Relaxed structures from a DFT study of one V atom on free-standing graphene with a divacancy whose 4 rim atoms are replaced by N

They can include metastable forms and reference structures, such as a clean host or a free molecule. Learned potentials proposed many of the starting structures, and made any amorphous part.

A slab (C66N4V, net moment 1 μB), relaxed in r2SCAN+rVV10:
71
Lattice="14.7285 0 0 -7.3642 12.7552 0 0 0 14" pbc="T T F"
C 4.312 4.615 6.634
C 1.838 6.043 6.633
C 4.297 6.022 6.61
C 3.064 6.733 6.61
C 5.523 6.712 6.628
C 3.049 8.141 6.628
C 6.746 0.356 6.747
C 4.31 1.795 6.746
C 6.769 1.77 6.729
C 3.09 2.524 6.74
C 5.54 2.485 6.707
C 8.008 2.47 6.736
C 0.639 3.938 6.74
C 3.083 3.93 6.666
C 5.539 3.901 6.663
C 8 3.884 6.714
C -0.603 4.631 6.745
C 1.86 4.637 6.666
C 6.766 4.596 6.671
C 9.229 4.584 6.735
C -3.067 6.022 6.746
C -0.62 6.041 6.706
C 6.755 6.007 6.659
C 9.215 6.008 6.725
C -1.854 6.748 6.728
C 0.607 6.748 6.663
C 7.982 6.714 6.7
C 10.428 6.734 6.744
C 5.501 8.119 6.655
C 7.964 8.125 6.735
C -1.868 8.171 6.735
C 0.595 8.159 6.671
C 4.278 8.825 6.656
C 6.723 8.817 6.726
C -0.639 8.872 6.714
C 1.823 8.855 6.66
C 4.272 10.232 6.727
C -0.647 10.286 6.735
C 1.821 10.271 6.701
C 0.593 10.986 6.727
C 3.052 10.961 6.737
C 0.615 12.399 6.746
C 9.222 0.342 6.766
C 4.278 0.38 6.792
C 1.883 1.833 6.848
C 9.245 1.758 6.774
C 10.493 2.445 6.807
C 0.644 2.548 6.847
C -1.813 3.896 6.791
C 10.464 3.869 6.774
C 11.679 4.597 6.768
C -4.317 8.159 6.764
C -3.102 8.887 6.773
C 9.174 8.86 6.783
C 6.718 10.208 6.831
C -3.132 10.311 6.806
C 5.479 10.923 6.832
C -1.883 10.998 6.775
C -1.86 12.414 6.769
C 3.084 12.376 6.785
C 11.707 0.285 6.874
C 11.744 1.722 6.872
C 12.97 2.473 6.88
C -5.609 10.283 6.872
C -4.383 11.033 6.872
C -4.346 12.471 6.881
N 1.871 0.462 6.981
N -0.537 1.852 6.979
N 7.899 10.904 6.966
N 5.491 12.294 6.969
V 7.362 12.754 7.39

A slab (C66N4V, net moment 1 μB), relaxed in r2SCAN+rVV10:
71
Lattice="14.7285 0 0 -7.3642 12.7552 0 0 0 14" pbc="T T F"
V -0.001 0.001 6.617
N 1.87 0.462 7.038
N -0.537 1.852 7.038
N 7.899 10.904 7.031
N 5.492 12.294 7.03
C 11.707 0.285 7.125
C 11.744 1.722 7.133
C 12.97 2.473 7.131
C -5.609 10.283 7.127
C -4.383 11.033 7.131
C -4.346 12.47 7.13
C 9.222 0.342 7.229
C 4.278 0.379 7.215
C 6.746 0.356 7.249
C 1.883 1.833 7.172
C 9.245 1.758 7.224
C 10.493 2.445 7.195
C 0.644 2.548 7.172
C -1.813 3.896 7.217
C 10.463 3.869 7.227
C 11.679 4.597 7.235
C -4.317 8.158 7.232
C -3.102 8.886 7.223
C 9.174 8.86 7.213
C 6.717 10.207 7.162
C -3.131 10.311 7.192
C 5.479 10.923 7.161
C -1.883 10.998 7.221
C -1.86 12.414 7.23
C 0.615 12.399 7.247
C 3.083 12.376 7.209
C 4.31 1.795 7.262
C 6.769 1.77 7.27
C 3.09 2.523 7.273
C 5.54 2.485 7.295
C 8.008 2.47 7.262
C 0.638 3.939 7.273
C 3.083 3.931 7.341
C 5.539 3.901 7.336
C 8 3.884 7.283
C -0.603 4.631 7.262
C 1.86 4.637 7.34
C 6.766 4.596 7.325
C 9.229 4.584 7.264
C -3.067 6.022 7.253
C -0.62 6.041 7.293
C 6.755 6.007 7.334
C 9.215 6.008 7.271
C -1.854 6.748 7.269
C 0.606 6.748 7.332
C 7.982 6.714 7.293
C 10.428 6.734 7.252
C 5.501 8.119 7.333
C 7.964 8.124 7.258
C -1.868 8.171 7.259
C 0.595 8.159 7.318
C 4.278 8.825 7.331
C 6.723 8.817 7.265
C -0.639 8.872 7.277
C 1.823 8.855 7.327
C 4.272 10.232 7.261
C -0.647 10.286 7.256
C 1.821 10.271 7.285
C 0.593 10.986 7.263
C 3.052 10.961 7.252
C 4.313 4.615 7.366
C 1.838 6.043 7.363
C 4.297 6.022 7.383
C 3.064 6.734 7.381
C 5.523 6.712 7.362
C 3.049 8.141 7.358
